Relaxed structures from a DFT study of interstitial Li at the antiphase boundary on (110) in SiC (F-43m)

They can include metastable forms and reference structures, such as a clean host or a free molecule. Learned potentials proposed many of the starting structures, and made any amorphous part.

A guest at one site (C176LiSi176, charge +1), relaxed in r2SCAN:
353
Lattice="6.1609 -8.7129 0 6.1609 8.7129 0 0 0 34.0665" pbc="T T T"
Si 4.618 -6.327 0.648
Si 7.703 -6.327 0.648
C 6.161 -5.24 0.671
Si 1.54 -1.972 0.657
Si 4.621 -1.973 0.656
Si 7.7 -1.973 0.656
Si 10.781 -1.972 0.657
C 3.081 -0.885 0.67
C 6.161 -0.883 0.672
C 9.24 -0.885 0.67
Si 4.622 2.384 0.658
Si 7.7 2.384 0.658
C 3.081 3.474 0.67
C 6.161 3.474 0.672
C 9.241 3.474 0.67
C 6.161 7.831 0.672
Si 6.161 -8.508 2.208
Si 3.076 -4.143 2.203
Si 6.161 -4.141 2.199
Si 9.246 -4.143 2.203
C 4.619 -3.059 2.201
C 7.702 -3.059 2.201
Si 3.088 0.203 2.205
Si 6.161 0.208 2.209
Si 9.234 0.203 2.205
C 1.545 1.29 2.186
C 4.621 1.297 2.2
C 7.7 1.297 2.2
C 10.777 1.29 2.186
Si 6.161 4.563 2.21
C 4.622 5.653 2.197
C 7.7 5.653 2.197
Si 4.565 -6.329 3.68
Si 7.756 -6.329 3.68
Si 1.545 -1.98 3.728
Si 4.618 -1.962 3.726
Si 7.703 -1.962 3.726
Si 10.776 -1.98 3.727
Si 4.63 2.383 3.73
Si 7.691 2.382 3.73
C 6.161 -5.235 3.762
C 3.076 -0.881 3.769
C 6.161 -0.881 3.77
C 9.245 -0.881 3.769
C 3.095 3.48 3.766
C 6.161 3.474 3.77
C 9.226 3.48 3.766
C 6.161 7.816 3.762
C 4.621 5.651 5.249
C 7.7 5.651 5.249
Si 6.161 -8.587 5.331
Li 6.161 -6.317 5.308
Si 3.075 -4.142 5.323
Si 6.161 -4.061 5.321
Si 9.246 -4.142 5.323
C 4.609 -3.045 5.25
C 7.713 -3.045 5.25
Si 3.088 0.206 5.325
Si 6.161 0.211 5.325
Si 9.233 0.206 5.325
C 1.542 1.294 5.257
C 4.619 1.297 5.251
C 7.702 1.297 5.251
C 10.779 1.294 5.257
Si 6.161 4.566 5.324
Si 4.545 -6.347 6.844
Si 7.776 -6.347 6.844
Si 1.548 -1.996 6.785
Si 4.617 -1.974 6.787
Si 7.704 -1.974 6.787
Si 10.774 -1.996 6.785
Si 4.632 2.372 6.782
Si 7.689 2.372 6.782
C 6.161 -5.257 6.912
C 3.076 -0.885 6.91
C 6.161 -0.886 6.908
C 9.245 -0.885 6.91
C 3.103 3.483 6.912
C 6.161 3.471 6.908
C 9.219 3.483 6.912
C 6.161 7.802 6.92
C 6.161 -4.564 8.389
C 3.085 -0.209 8.401
C 6.161 -0.202 8.396
C 9.236 -0.209 8.401
C 3.083 4.158 8.404
C 6.161 4.154 8.396
C 9.238 4.158 8.404
C 6.161 8.512 8.392
Si 4.618 -3.463 8.531
Si 7.703 -3.463 8.531
Si 4.622 0.891 8.533
Si 7.699 0.891 8.533
Si 4.622 5.247 8.537
Si 7.699 5.247 8.537
Si 1.549 0.873 8.556
Si 10.772 0.873 8.556
Si 6.161 -5.663 9.988
Si 3.083 -1.308 9.987
Si 6.161 -1.302 9.984
Si 9.238 -1.308 9.987
Si 3.083 3.053 9.989
Si 6.161 3.054 9.984
Si 9.238 3.053 9.989
Si 6.161 7.409 9.99
C 4.623 -2.388 10.052
C 7.698 -2.388 10.052
C 1.54 1.969 10.058
C 4.621 1.971 10.052
C 7.7 1.971 10.052
C 10.781 1.969 10.058
C 4.621 6.329 10.053
C 7.7 6.329 10.053
C 6.161 -4.565 11.529
C 3.081 -0.208 11.53
C 6.161 -0.207 11.529
C 9.24 -0.208 11.53
C 3.08 4.15 11.53
C 6.161 4.149 11.529
C 9.241 4.15 11.53
C 6.161 8.506 11.532
Si 4.621 -3.478 11.572
Si 7.7 -3.478 11.572
Si 1.541 0.878 11.578
Si 4.621 0.879 11.572
Si 7.7 0.879 11.572
Si 10.78 0.878 11.578
Si 4.621 5.236 11.573
Si 7.7 5.236 11.573
Si 6.161 -5.658 13.089
C 4.621 -2.389 13.098
C 7.7 -2.389 13.098
Si 3.081 -1.301 13.088
Si 6.161 -1.301 13.087
Si 9.24 -1.301 13.088
C 1.54 1.968 13.101
C 4.621 1.968 13.098
C 7.701 1.968 13.098
C 10.781 1.968 13.101
Si 3.081 3.056 13.089
Si 6.161 3.056 13.088
Si 9.24 3.056 13.089
C 4.62 6.325 13.099
C 7.701 6.325 13.099
Si 6.161 7.411 13.09
C 6.161 -4.566 14.625
Si 4.62 -3.477 14.637
Si 7.701 -3.477 14.637
C 3.08 -0.209 14.625
C 6.161 -0.209 14.625
C 9.241 -0.209 14.625
Si 1.54 0.879 14.639
Si 4.621 0.88 14.637
Si 7.701 0.88 14.637
Si 10.781 0.879 14.639
C 3.08 4.147 14.626
C 6.161 4.147 14.625
C 9.241 4.147 14.626
Si 4.62 5.236 14.638
Si 7.701 5.236 14.638
C 6.161 8.504 14.626
Si 6.161 -5.656 16.173
C 4.62 -2.388 16.168
C 7.701 -2.388 16.168
Si 3.08 -1.3 16.173
Si 6.161 -1.3 16.173
Si 9.241 -1.3 16.173
C 1.54 1.968 16.169
C 4.62 1.968 16.168
C 7.701 1.968 16.168
C 10.781 1.968 16.169
Si 3.08 3.057 16.173
Si 6.161 3.057 16.173
Si 9.241 3.057 16.173
C 4.62 6.325 16.169
C 7.701 6.325 16.169
Si 6.161 7.413 16.174
C 6.161 -4.565 17.712
Si 4.62 -3.477 17.708
Si 7.701 -3.477 17.708
C 3.08 -0.209 17.712
C 6.161 -0.209 17.712
C 9.241 -0.209 17.712
Si 1.54 0.88 17.709
Si 4.62 0.88 17.708
Si 7.701 0.88 17.708
Si 10.781 0.88 17.709
C 3.08 4.147 17.712
C 6.161 4.147 17.712
C 9.241 4.147 17.712
Si 4.62 5.236 17.709
Si 7.701 5.236 17.709
C 6.161 8.504 17.712
C 4.62 -2.388 19.239
C 7.701 -2.388 19.239
C 1.54 1.969 19.239
C 4.62 1.969 19.239
C 7.701 1.969 19.239
C 10.781 1.969 19.239
C 4.62 6.325 19.239
C 7.701 6.325 19.239
Si 6.161 -5.657 19.258
Si 3.08 -1.301 19.258
Si 6.161 -1.301 19.257
Si 9.241 -1.301 19.258
Si 3.08 3.056 19.258
Si 6.161 3.056 19.258
Si 9.241 3.056 19.258
Si 6.161 7.412 19.258
C 6.161 -4.563 20.807
Si 4.62 -3.477 20.772
Si 7.701 -3.477 20.772
C 3.08 -0.207 20.807
C 6.161 -0.207 20.807
C 9.241 -0.207 20.807
Si 1.54 0.879 20.773
Si 4.62 0.88 20.772
Si 7.701 0.88 20.772
Si 10.781 0.879 20.773
C 3.08 4.15 20.807
C 6.161 4.15 20.807
C 9.241 4.15 20.807
Si 4.62 5.236 20.773
Si 7.701 5.236 20.772
C 6.161 8.506 20.807
C 4.62 -2.384 22.284
C 7.701 -2.384 22.284
C 1.54 1.972 22.284
C 4.62 1.972 22.284
C 7.701 1.972 22.284
C 10.781 1.972 22.284
C 4.62 6.328 22.284
C 7.701 6.328 22.284
Si 6.161 -5.66 22.359
Si 3.08 -1.303 22.359
Si 6.161 -1.303 22.359
Si 9.241 -1.303 22.359
Si 3.08 3.053 22.359
Si 6.161 3.053 22.359
Si 9.241 3.053 22.359
Si 6.161 7.409 22.359
Si 4.62 -3.466 23.807
Si 7.701 -3.466 23.807
Si 1.54 0.89 23.807
Si 4.62 0.89 23.807
Si 7.701 0.89 23.807
Si 10.781 0.89 23.807
Si 4.62 5.247 23.807
Si 7.701 5.247 23.807
C 6.161 -4.559 23.938
C 3.08 -0.203 23.938
C 6.161 -0.203 23.938
C 9.241 -0.203 23.938
C 3.08 4.154 23.938
C 6.161 4.154 23.938
C 9.241 4.154 23.938
C 6.161 8.51 23.938
C 6.161 -5.246 25.424
C 3.08 -0.889 25.424
C 6.161 -0.889 25.424
C 9.241 -0.889 25.424
C 3.08 3.467 25.424
C 6.161 3.467 25.424
C 9.241 3.467 25.424
C 6.161 7.823 25.424
Si 4.62 -6.339 25.552
Si 7.701 -6.339 25.552
Si 1.54 -1.983 25.552
Si 4.62 -1.983 25.552
Si 7.701 -1.983 25.552
Si 10.781 -1.983 25.552
Si 4.62 2.374 25.552
Si 7.701 2.374 25.552
Si 6.161 -8.502 27
Si 3.08 -4.145 27
Si 6.161 -4.145 27
Si 9.241 -4.145 27
Si 3.08 0.211 27
Si 6.161 0.211 27
Si 9.241 0.211 27
Si 6.161 4.568 27
C 4.62 -3.064 27.078
C 7.701 -3.064 27.078
C 1.54 1.292 27.078
C 4.62 1.292 27.078
C 7.701 1.292 27.078
C 10.781 1.292 27.078
C 4.62 5.649 27.078
C 7.701 5.649 27.078
Si 4.62 -6.328 28.586
Si 7.701 -6.328 28.586
C 6.161 -5.242 28.555
Si 1.54 -1.972 28.587
Si 4.62 -1.972 28.587
Si 7.701 -1.972 28.587
Si 10.781 -1.972 28.587
C 3.08 -0.885 28.555
C 6.161 -0.885 28.555
C 9.241 -0.885 28.555
Si 4.62 2.385 28.587
Si 7.701 2.385 28.587
C 3.08 3.471 28.555
C 6.161 3.471 28.555
C 9.241 3.471 28.555
C 6.161 7.827 28.555
Si 6.161 -8.505 30.101
Si 3.08 -4.148 30.101
Si 6.161 -4.148 30.101
Si 9.241 -4.148 30.101
C 4.62 -3.061 30.123
C 7.701 -3.061 30.123
Si 3.08 0.208 30.101
Si 6.161 0.208 30.102
Si 9.241 0.208 30.101
C 1.54 1.295 30.122
C 4.62 1.295 30.124
C 7.701 1.295 30.124
C 10.781 1.295 30.122
Si 6.161 4.565 30.102
C 4.62 5.652 30.123
C 7.701 5.652 30.123
Si 4.62 -6.329 31.649
Si 7.701 -6.329 31.649
C 6.161 -5.24 31.65
C 3.08 3.473 31.65
C 9.241 3.473 31.65
Si 1.54 -1.972 31.651
Si 4.621 -1.972 31.651
Si 7.701 -1.972 31.651
Si 10.781 -1.972 31.651
C 3.08 -0.884 31.65
C 6.161 -0.883 31.651
C 9.241 -0.884 31.65
Si 4.621 2.384 31.651
Si 7.701 2.384 31.651
C 6.161 3.473 31.651
C 6.161 7.829 31.65
Si 6.161 -8.505 33.185
Si 3.079 -4.148 33.186
Si 6.161 -4.148 33.184
Si 9.242 -4.148 33.186
C 4.621 -3.061 33.194
C 7.701 -3.061 33.194
Si 3.082 0.207 33.186
Si 6.161 0.207 33.188
Si 9.24 0.207 33.186
C 1.54 1.295 33.191
C 4.621 1.296 33.195
C 7.701 1.296 33.195
C 10.781 1.295 33.191
Si 6.161 4.563 33.188
C 4.621 5.653 33.194
C 7.7 5.653 33.194

A guest at one site (C176LiSi176, charge +1), relaxed in r2SCAN:
353
Lattice="6.1609 -8.7129 0 6.1609 8.7129 0 0 0 34.0665" pbc="T T T"
Si 4.613 -6.322 0.654
Si 7.698 -6.322 0.657
C 6.157 -5.238 0.677
Si 1.537 -1.976 0.657
Si 4.626 -1.978 0.656
Si 7.698 -1.972 0.661
Si 10.77 -1.978 0.656
C 3.083 -0.889 0.657
C 6.159 -0.881 0.674
C 9.237 -0.881 0.674
Si 4.623 2.391 0.654
Si 7.698 2.384 0.661
C 3.078 3.475 0.677
C 6.159 3.475 0.671
C 9.237 3.475 0.671
C 6.153 7.824 0.657
Si 6.098 -8.504 2.156
Si 3.083 -4.158 2.212
Si 6.155 -4.138 2.212
Si 9.241 -4.138 2.212
C 4.613 -3.055 2.202
C 7.698 -3.056 2.204
Si 3.137 0.209 2.156
Si 6.168 0.207 2.216
Si 9.228 0.207 2.216
C 1.537 1.299 2.206
C 4.634 1.306 2.198
C 7.698 1.3 2.204
C 10.762 1.306 2.198
Si 6.152 4.555 2.212
C 7.698 5.637 2.192
C 4.622 5.658 2.202
Si 4.614 -6.325 3.739
Si 7.698 -6.244 3.743
Si 1.537 -2.057 3.738
Si 4.626 -1.975 3.739
Si 7.698 -1.97 3.739
Si 10.77 -1.975 3.739
Si 4.621 2.388 3.739
Si 7.698 2.384 3.739
C 6.146 -5.222 3.776
C 3.079 -0.886 3.776
C 6.157 -0.88 3.775
C 9.239 -0.88 3.775
Li 1.537 0.205 3.758
C 3.089 3.491 3.776
C 6.157 3.473 3.775
C 9.239 3.473 3.775
C 6.156 7.826 3.776
Si 3.083 -4.154 5.338
Si 6.155 -4.133 5.338
Si 9.241 -4.133 5.338
C 4.613 -3.057 5.257
C 7.698 -3.058 5.255
Si 6.168 0.211 5.334
Si 9.228 0.211 5.334
C 1.537 1.306 5.265
C 4.632 1.304 5.26
C 7.698 1.298 5.255
C 10.764 1.304 5.26
Si 6.152 4.559 5.338
C 7.698 5.634 5.269
C 4.622 5.656 5.257
Si 6.103 -8.497 5.394
Si 3.132 0.216 5.394
Si 4.614 -6.333 6.795
Si 7.698 -6.328 6.799
Si 1.537 -1.983 6.791
Si 4.626 -1.987 6.793
Si 7.698 -1.98 6.788
Si 10.77 -1.987 6.793
Si 4.622 2.38 6.795
Si 7.698 2.374 6.788
C 6.156 -5.24 6.91
C 3.083 -0.891 6.932
C 6.159 -0.885 6.912
C 9.237 -0.885 6.912
C 3.08 3.473 6.911
C 6.159 3.47 6.917
C 9.238 3.47 6.917
C 6.153 7.822 6.932
C 6.159 -4.556 8.4
C 3.078 -0.199 8.41
C 6.158 -0.198 8.399
C 9.239 -0.198 8.399
C 3.077 4.157 8.4
C 6.159 4.159 8.401
C 9.238 4.159 8.401
C 6.158 8.513 8.41
Si 4.619 -3.465 8.539
Si 7.698 -3.462 8.536
Si 1.537 0.892 8.543
Si 4.619 0.894 8.541
Si 7.698 0.894 8.536
Si 10.778 0.894 8.541
Si 4.617 5.248 8.54
Si 7.698 5.25 8.54
Si 6.158 -5.655 9.988
Si 3.078 -1.301 9.993
Si 6.159 -1.299 9.986
Si 9.238 -1.299 9.986
Si 3.078 3.057 9.988
Si 6.159 3.058 9.988
Si 9.238 3.058 9.988
Si 6.158 7.412 9.993
C 4.619 -2.381 10.055
C 7.699 -2.381 10.054
C 1.538 1.976 10.056
C 4.619 1.977 10.056
C 7.698 1.976 10.054
C 10.778 1.977 10.056
C 4.617 6.332 10.055
C 7.699 6.332 10.056
C 6.159 -4.559 11.532
C 3.078 -0.202 11.534
C 6.159 -0.202 11.531
C 9.239 -0.202 11.531
C 3.078 4.154 11.532
C 6.158 4.154 11.532
C 9.239 4.154 11.532
C 6.158 8.511 11.534
Si 4.619 -3.473 11.574
Si 7.699 -3.472 11.573
Si 1.538 0.884 11.575
Si 4.619 0.884 11.574
Si 7.699 0.884 11.573
Si 10.779 0.884 11.574
Si 4.618 5.24 11.574
Si 7.699 5.24 11.575
Si 6.159 -5.652 13.089
C 4.619 -2.383 13.101
C 7.699 -2.383 13.1
Si 3.078 -1.296 13.091
Si 6.159 -1.296 13.089
Si 9.239 -1.296 13.089
C 1.538 1.973 13.101
C 4.618 1.973 13.101
C 7.699 1.973 13.1
C 10.779 1.973 13.101
Si 3.078 3.06 13.089
Si 6.159 3.06 13.089
Si 9.239 3.06 13.089
C 4.618 6.33 13.101
C 7.699 6.33 13.101
Si 6.158 7.417 13.091
C 6.159 -4.561 14.627
Si 4.619 -3.472 14.638
Si 7.699 -3.472 14.638
C 3.078 -0.204 14.628
C 6.159 -0.204 14.627
C 9.239 -0.204 14.627
Si 1.538 0.885 14.639
Si 4.619 0.884 14.638
Si 7.699 0.884 14.638
Si 10.779 0.884 14.638
C 3.078 4.152 14.627
C 6.159 4.152 14.627
C 9.239 4.152 14.627
Si 4.618 5.241 14.638
Si 7.699 5.241 14.639
C 6.159 8.509 14.628
Si 6.159 -5.652 16.174
C 4.619 -2.383 16.171
C 7.699 -2.383 16.17
Si 3.078 -1.295 16.174
Si 6.159 -1.295 16.174
Si 9.239 -1.295 16.174
C 1.538 1.973 16.171
C 4.619 1.973 16.171
C 7.699 1.973 16.17
C 10.78 1.973 16.171
Si 3.078 3.061 16.174
Si 6.159 3.061 16.174
Si 9.239 3.061 16.174
C 4.619 6.33 16.171
C 7.699 6.33 16.171
Si 6.159 7.418 16.174
C 6.159 -4.561 17.714
Si 4.619 -3.472 17.709
Si 7.699 -3.472 17.709
C 3.078 -0.204 17.714
C 6.159 -0.205 17.714
C 9.239 -0.204 17.714
Si 1.538 0.884 17.709
Si 4.619 0.884 17.709
Si 7.699 0.884 17.709
Si 10.78 0.884 17.709
C 3.078 4.152 17.714
C 6.159 4.152 17.714
C 9.239 4.152 17.714
Si 4.619 5.241 17.709
Si 7.699 5.241 17.709
C 6.159 8.508 17.714
C 4.619 -2.383 19.241
C 7.699 -2.384 19.24
C 1.538 1.973 19.241
C 4.619 1.973 19.241
C 7.699 1.973 19.24
C 10.78 1.973 19.241
C 4.619 6.329 19.241
C 7.699 6.329 19.241
Si 6.159 -5.653 19.258
Si 3.078 -1.296 19.258
Si 6.159 -1.296 19.258
Si 9.239 -1.296 19.258
Si 3.078 3.06 19.258
Si 6.159 3.06 19.258
Si 9.239 3.06 19.258
Si 6.159 7.417 19.258
C 6.159 -4.559 20.809
Si 4.619 -3.473 20.773
Si 7.699 -3.473 20.773
C 3.078 -0.203 20.809
C 6.159 -0.203 20.809
C 9.239 -0.203 20.809
Si 1.538 0.884 20.773
Si 4.619 0.884 20.773
Si 7.699 0.884 20.773
Si 10.78 0.884 20.773
C 3.078 4.154 20.809
C 6.159 4.154 20.809
C 9.239 4.154 20.809
Si 4.619 5.24 20.773
Si 7.699 5.24 20.773
C 6.159 8.51 20.809
C 4.619 -2.381 22.286
C 7.699 -2.381 22.286
C 1.538 1.976 22.286
C 4.619 1.976 22.286
C 7.699 1.976 22.286
C 10.779 1.976 22.286
C 4.619 6.332 22.286
C 7.699 6.332 22.286
Si 6.159 -5.656 22.359
Si 3.078 -1.3 22.359
Si 6.159 -1.3 22.359
Si 9.239 -1.3 22.359
Si 3.078 3.057 22.359
Si 6.159 3.057 22.359
Si 9.239 3.057 22.359
Si 6.159 7.413 22.359
Si 4.618 -3.463 23.807
Si 7.699 -3.463 23.808
Si 1.538 0.894 23.807
Si 4.619 0.894 23.807
Si 7.699 0.894 23.808
Si 10.779 0.894 23.807
Si 4.618 5.25 23.807
Si 7.699 5.25 23.807
C 6.159 -4.555 23.94
C 3.078 -0.199 23.939
C 6.159 -0.199 23.94
C 9.239 -0.199 23.94
C 3.078 4.157 23.94
C 6.159 4.157 23.94
C 9.239 4.157 23.94
C 6.159 8.514 23.939
C 6.159 -5.243 25.425
C 3.078 -0.886 25.425
C 6.159 -0.886 25.425
C 9.239 -0.886 25.425
C 3.078 3.47 25.425
C 6.159 3.47 25.425
C 9.239 3.47 25.425
C 6.159 7.827 25.425
Si 4.618 -6.336 25.552
Si 7.699 -6.336 25.552
Si 1.538 -1.98 25.552
Si 4.618 -1.98 25.552
Si 7.699 -1.98 25.553
Si 10.779 -1.98 25.552
Si 4.618 2.377 25.552
Si 7.699 2.376 25.552
Si 6.158 -8.499 27
Si 3.078 -4.143 27
Si 6.158 -4.143 27.001
Si 9.239 -4.143 27.001
Si 3.078 0.214 27
Si 6.159 0.214 27.001
Si 9.239 0.214 27.001
Si 6.158 4.57 27
C 4.618 -3.062 27.079
C 7.699 -3.062 27.08
C 1.538 1.295 27.079
C 4.618 1.295 27.079
C 7.699 1.295 27.079
C 10.779 1.295 27.079
C 4.618 5.651 27.079
C 7.699 5.651 27.079
Si 4.618 -6.326 28.587
Si 7.698 -6.326 28.587
C 6.158 -5.24 28.557
Si 1.538 -1.97 28.586
Si 4.618 -1.97 28.587
Si 7.698 -1.97 28.588
Si 10.779 -1.97 28.587
C 3.078 -0.883 28.555
C 6.158 -0.883 28.557
C 9.239 -0.883 28.557
Si 4.618 2.387 28.587
Si 7.698 2.387 28.587
C 3.078 3.473 28.557
C 6.158 3.473 28.556
C 9.239 3.473 28.556
C 6.158 7.83 28.555
Si 6.158 -8.503 30.099
Si 3.078 -4.147 30.101
Si 6.158 -4.146 30.102
Si 9.238 -4.146 30.102
C 4.618 -3.059 30.124
C 7.698 -3.059 30.125
Si 3.078 0.21 30.099
Si 6.158 0.21 30.102
Si 9.238 0.21 30.102
C 1.537 1.297 30.125
C 4.618 1.297 30.124
C 7.698 1.297 30.125
C 10.779 1.297 30.124
Si 6.158 4.566 30.101
C 4.618 5.653 30.124
C 7.698 5.653 30.124
Si 1.537 -1.971 31.649
C 3.078 -0.883 31.647
C 6.158 7.83 31.647
Si 4.617 -6.327 31.65
Si 7.698 -6.327 31.651
C 6.158 -5.239 31.652
Si 4.619 -1.972 31.651
Si 7.698 -1.971 31.653
Si 10.777 -1.972 31.651
C 6.158 -0.882 31.652
C 9.238 -0.882 31.652
Si 4.618 2.386 31.65
Si 7.698 2.385 31.652
C 3.077 3.474 31.652
C 6.158 3.475 31.651
C 9.238 3.475 31.651
Si 6.156 -8.503 33.176
Si 3.077 -4.148 33.187
Si 6.159 -4.149 33.188
Si 9.237 -4.149 33.188
C 4.619 -3.062 33.194
C 7.698 -3.06 33.197
Si 3.079 0.21 33.176
Si 6.159 0.208 33.189
Si 9.237 0.208 33.189
C 1.537 1.296 33.198
C 4.618 1.297 33.194
C 7.698 1.297 33.196
C 10.778 1.297 33.194
Si 6.158 4.565 33.187
C 4.616 5.651 33.194
C 7.698 5.655 33.195
